Relaxed structures: Cmcm InVO4(001) on Fm-3m RbH(110)

4 cells of InVO4(001) on 4 of RbH(110), with [110] along [1-1-1]; the film is strained by +3.6% and −0.2% in the plane and −1.6% along its normal. The learned potential PET-MAD placed the film on the substrate, for up to three pairs of terminations. DFT then relaxed up to 6 Å on each side of the interface, with the rest of the substrate held and the rest of the film rigid, and the same atoms of each slab alone.

The interface (36 H, 24 In, 96 O, 36 Rb and 24 V atoms), relaxed in r2SCAN+rVV10:
216
Lattice="8.4297 5.9607 0 -8.4297 5.9607 0 0 0 51.2" pbc="T T F"
Rb -4.216 5.96 6.876
Rb -0.002 5.96 6.876
Rb 4.213 5.96 6.876
Rb 8.428 5.96 6.876
H -4.212 2.979 7.049
H 0.003 2.979 7.049
H -4.212 8.94 7.049
H 0.003 8.94 7.049
H -6.33 5.958 8.854
H -2.115 5.958 8.854
H 2.1 5.958 8.854
H 6.315 5.958 8.854
Rb -2.099 2.987 8.97
Rb 2.116 2.987 8.97
Rb -2.099 8.947 8.97
Rb 2.116 8.947 8.97
Rb -4.231 5.96 11.05
Rb -0.016 5.96 11.05
Rb 4.199 5.96 11.05
Rb 8.414 5.96 11.05
H 0 2.976 11.124
H -4.215 8.937 11.124
H -0.001 8.937 11.124
H 4.214 8.937 11.124
Rb -2.107 2.98 13.165
Rb 2.107 2.98 13.165
H -6.322 5.961 13.165
H -2.107 5.961 13.165
H 2.107 5.961 13.165
H 6.322 5.961 13.165
Rb -2.107 8.941 13.165
Rb 2.107 8.941 13.165
Rb 0 0 15.273
H -4.215 2.98 15.273
H 0 2.98 15.273
H 4.215 2.98 15.273
Rb -4.215 5.961 15.273
Rb 0 5.961 15.273
Rb 4.215 5.961 15.273
H 0 8.941 15.273
Rb -2.107 2.98 17.38
Rb 2.107 2.98 17.38
H -6.322 5.961 17.38
H -2.107 5.961 17.38
H 2.107 5.961 17.38
H 6.322 5.961 17.38
Rb -2.107 8.941 17.38
Rb 2.107 8.941 17.38
H -4.203 2.994 19.419
Rb 0.049 5.988 19.383
H 0.03 8.985 19.43
Rb -0.007 0.021 19.468
H 4.128 2.943 19.477
H 0.037 3.009 19.482
Rb 4.138 6.076 19.455
Rb -4.13 5.81 19.898
Rb -2.133 8.798 21.155
Rb 2.097 3.298 21.452
H 6.092 5.6 21.459
H 2.046 6.238 21.539
Rb -1.886 2.464 21.636
H -1.68 5.817 21.617
Rb 2.069 9.393 21.67
H -6.721 6.434 21.766
H -4.064 3.253 22.827
H -4.477 7.996 23.099
H -0.433 9.17 23.157
Rb 0.242 6.005 23.643
Rb 3.882 6.634 23.78
In -3.628 8.563 24.49
H -2.606 10.007 24.546
O 2.049 4.074 24.649
O 6.344 7.22 24.62
Rb -6.832 7.043 24.708
In -0.392 9.918 24.703
O 1.696 10.075 24.813
O -2.271 7.02 24.882
Rb -2.725 4.111 24.966
V -1.465 1.084 26.137
O -0.564 11.404 26.143
V 2.708 4.114 26.196
O -4.845 5.509 26.313
O 3.657 5.514 26.31
O -4.736 8.537 26.257
O -0.53 8.559 26.329
O 3.595 8.615 26.288
V 2.625 10.024 26.28
O -0.465 2.46 26.358
O -0.537 5.622 26.391
V -1.456 7.041 26.393
O 5.841 7.038 27.371
O 1.662 4.061 27.487
O 1.644 10.029 27.625
O -2.52 7.056 27.655
In -0.39 4.006 27.83
In -4.64 7.005 27.829
In 3.789 7.068 27.777
In -0.43 10.061 27.913
O -2.516 4.056 28.083
O -6.758 7.05 28.088
O 1.675 7.044 28.112
O -2.537 10.025 28.102
O -4.446 8.499 29.445
V 0.723 1.091 29.463
O -0.209 2.6 29.49
V -3.484 4.054 29.451
V 4.925 4.065 29.462
O -0.212 5.505 29.459
O -4.422 5.574 29.473
O 4.016 5.597 29.457
V 0.715 7.031 29.467
O 4.011 8.5 29.451
O -0.227 8.56 29.483
O -0.25 11.515 29.481
O -2.528 4.045 30.806
O -6.743 7.025 30.806
O 1.687 7.025 30.806
O -2.528 10.006 30.806
In -0.405 4.069 31.08
In -4.62 7.049 31.08
In 3.81 7.049 31.08
In -0.405 10.03 31.08
O 1.719 4.089 31.352
O -2.496 7.069 31.352
O 5.934 7.069 31.352
O 1.719 10.05 31.352
V -1.531 1.085 32.708
O -0.584 2.605 32.709
V -5.746 4.065 32.708
V 2.684 4.065 32.708
O -0.613 5.506 32.707
O -4.799 5.585 32.709
O 3.631 5.585 32.709
V -1.531 7.046 32.708
O -4.828 8.487 32.707
O 3.602 8.487 32.707
O -0.584 8.566 32.709
O -0.613 11.467 32.707
O 1.718 4.088 34.063
O -2.496 7.068 34.063
O 5.933 7.068 34.063
O 1.718 10.049 34.063
In -0.405 4.069 34.336
In -4.619 7.049 34.336
In 3.81 7.049 34.336
In -0.405 10.03 34.336
O -2.529 4.048 34.609
O -6.744 7.029 34.609
O 1.686 7.029 34.609
O -2.529 10.009 34.609
V 0.721 1.092 35.965
O -0.196 2.631 35.965
V -3.494 4.073 35.965
V 4.936 4.073 35.965
O -0.226 5.532 35.965
O -4.41 5.612 35.965
O 4.019 5.612 35.965
V 0.721 7.053 35.965
O -4.44 8.512 35.965
O 3.989 8.512 35.965
O -0.196 8.592 35.965
O -0.226 11.493 35.965
O -2.528 4.045 37.32
O -6.743 7.025 37.32
O 1.687 7.025 37.32
O -2.528 10.006 37.32
In -0.405 4.069 37.594
In -4.62 7.049 37.594
In 3.81 7.049 37.594
In -0.405 10.03 37.594
O 1.719 4.089 37.866
O -2.496 7.069 37.866
O 5.934 7.069 37.866
O 1.719 10.05 37.866
V -1.505 1.09 39.194
O -0.575 2.633 39.201
O 3.614 2.562 39.178
V -5.778 4.09 39.237
V 2.71 4.07 39.194
O 7.828 5.543 39.178
O -4.844 5.596 39.239
O 3.64 5.613 39.201
V -1.564 7.071 39.237
O -0.629 8.577 39.239
O -0.617 5.507 39.251
O 3.598 8.487 39.251
O 1.772 4.114 40.569
O -2.563 7.01 40.553
O 5.987 7.094 40.569
O 1.652 9.99 40.553
In -0.311 4.045 40.773
In 3.904 7.025 40.773
In -4.675 7.128 40.954
In -0.46 10.108 40.954
O -6.716 7.04 41.101
O -2.501 10.021 41.101
O -2.35 4.009 41.631
O 1.864 6.99 41.631
O -4.599 5.367 42.287
O -0.384 8.347 42.287
O -4.463 8.587 42.394
O -0.248 11.568 42.394
V 0.78 1.003 42.526
O -0.095 2.692 42.495
V 4.995 3.983 42.526
O 4.12 5.672 42.495
O -0.274 5.485 42.571
O 3.941 8.465 42.571
V -3.675 4.08 42.672
V 0.54 7.06 42.672
In -1.087 3.922 43.653
In 3.127 6.902 43.653
O -6.796 6.883 43.871
O -2.581 9.863 43.871
O -2.932 4.218 44.304
O 1.283 7.198 44.304

The strained slab of Cmcm InVO4(001) alone (24 In, 96 O and 24 V atoms), relaxed in r2SCAN+rVV10:
144
Lattice="8.4297 5.9607 0 -8.4297 5.9607 0 0 0 33.6" pbc="T T F"
O 2.966 3.751 6.808
O 6.321 4.502 6.962
O -1.595 1.396 7.102
O 1.852 9.928 7.115
O -2.431 7.359 7.225
In -3.588 9.015 7.275
In -0.101 9.92 7.332
V 6.517 6.111 8.03
V 2.467 3.853 8.492
V -5.681 4.065 8.68
O -0.636 5.664 8.741
V -1.543 7.071 8.708
O -4.755 5.492 8.805
O -0.546 8.547 8.839
O -0.421 11.471 8.788
O 3.683 8.64 8.883
O 0.916 3.35 8.962
O 3.715 2.739 9.095
O 2.84 5.344 9.089
O 5.425 6.459 9.236
O 1.65 10.028 9.941
O -2.523 7.063 10.036
In 3.682 7.021 10.218
In -0.453 4.181 10.258
In -4.635 6.944 10.31
In -0.381 10.062 10.439
O -2.502 3.992 10.585
O -6.741 7.01 10.624
O 1.596 7.147 10.625
O -2.505 9.986 10.612
V 0.708 1.113 11.946
O -0.167 2.681 11.882
V -3.493 4.016 11.933
V 4.92 4.046 11.941
O -0.214 5.504 11.928
O 4.009 5.595 11.919
O 4.021 8.45 11.925
O -4.417 5.543 11.97
V 0.672 7.065 11.979
O -4.441 8.479 11.963
O -0.264 8.58 12.009
O -0.266 11.529 11.995
O -2.547 4.044 13.298
O -6.762 7.024 13.298
O 1.668 7.024 13.298
O -2.547 10.005 13.298
In -0.424 4.068 13.572
In -4.639 7.048 13.572
In 3.791 7.048 13.572
In -0.424 10.029 13.572
O 1.7 4.088 13.844
O -2.515 7.069 13.844
O 5.915 7.069 13.844
O 1.7 10.049 13.844
O -0.603 2.604 15.2
V 2.665 4.064 15.2
O -0.632 5.506 15.199
O -4.818 5.585 15.2
O 3.612 5.585 15.2
V -1.55 7.045 15.2
V 6.88 7.045 15.2
O -4.847 8.486 15.199
O 3.583 8.486 15.199
O -0.603 8.565 15.2
V 2.665 10.025 15.2
O -0.632 11.466 15.199
O 1.7 4.087 16.555
O -2.515 7.067 16.555
O 5.914 7.067 16.555
O 1.699 10.048 16.555
In -0.423 4.068 16.828
In -4.638 7.048 16.828
In 3.791 7.048 16.828
In -0.423 10.029 16.828
O -2.548 4.047 17.101
O -6.762 7.028 17.101
O 1.667 7.028 17.101
O -2.548 10.008 17.101
V 0.702 1.091 18.457
O -0.215 2.631 18.457
V -3.513 4.072 18.457
V 4.917 4.072 18.457
O -0.244 5.531 18.456
O -4.429 5.611 18.457
O 4 5.611 18.457
V 0.702 7.052 18.457
O -4.459 8.511 18.456
O 3.97 8.511 18.456
O -0.215 8.591 18.457
O -0.244 11.492 18.456
O -2.547 4.044 19.812
O -6.762 7.024 19.812
O 1.668 7.024 19.812
O -2.547 10.005 19.812
In -0.424 4.068 20.086
In -4.639 7.048 20.086
In 3.791 7.048 20.086
In -0.424 10.029 20.086
O 1.7 4.088 20.358
O -2.515 7.069 20.358
O 5.915 7.069 20.358
O 1.7 10.049 20.358
V -1.524 1.089 21.686
O -0.594 2.632 21.693
O 3.595 2.561 21.669
V 2.691 4.069 21.686
O -0.636 5.506 21.743
O 7.81 5.542 21.669
O -4.863 5.595 21.731
O 3.621 5.612 21.693
V -1.583 7.07 21.729
O 3.579 8.486 21.743
O -0.648 8.576 21.731
V 2.632 10.05 21.729
O -2.582 7.009 23.045
O 1.633 9.989 23.045
O 1.753 4.113 23.061
O 5.968 7.093 23.061
In -0.33 4.044 23.265
In 3.885 7.024 23.265
In -4.693 7.127 23.446
In -0.479 10.108 23.446
O -6.735 7.039 23.593
O -2.52 10.02 23.593
O -2.369 4.008 24.123
O 1.846 6.989 24.123
O -4.618 5.366 24.779
O -0.403 8.346 24.779
O -4.482 8.586 24.886
O -0.267 11.567 24.886
V 0.761 1.002 25.018
O -0.114 2.691 24.987
V 4.976 3.982 25.018
O 4.101 5.671 24.987
O -0.293 5.484 25.063
O 3.922 8.464 25.063
V -3.694 4.079 25.164
V 0.521 7.059 25.164
In -1.106 3.921 26.145
In 3.109 6.901 26.145
O -6.815 6.882 26.363
O -2.6 9.862 26.363
O -2.951 4.217 26.796
O 1.264 7.197 26.796
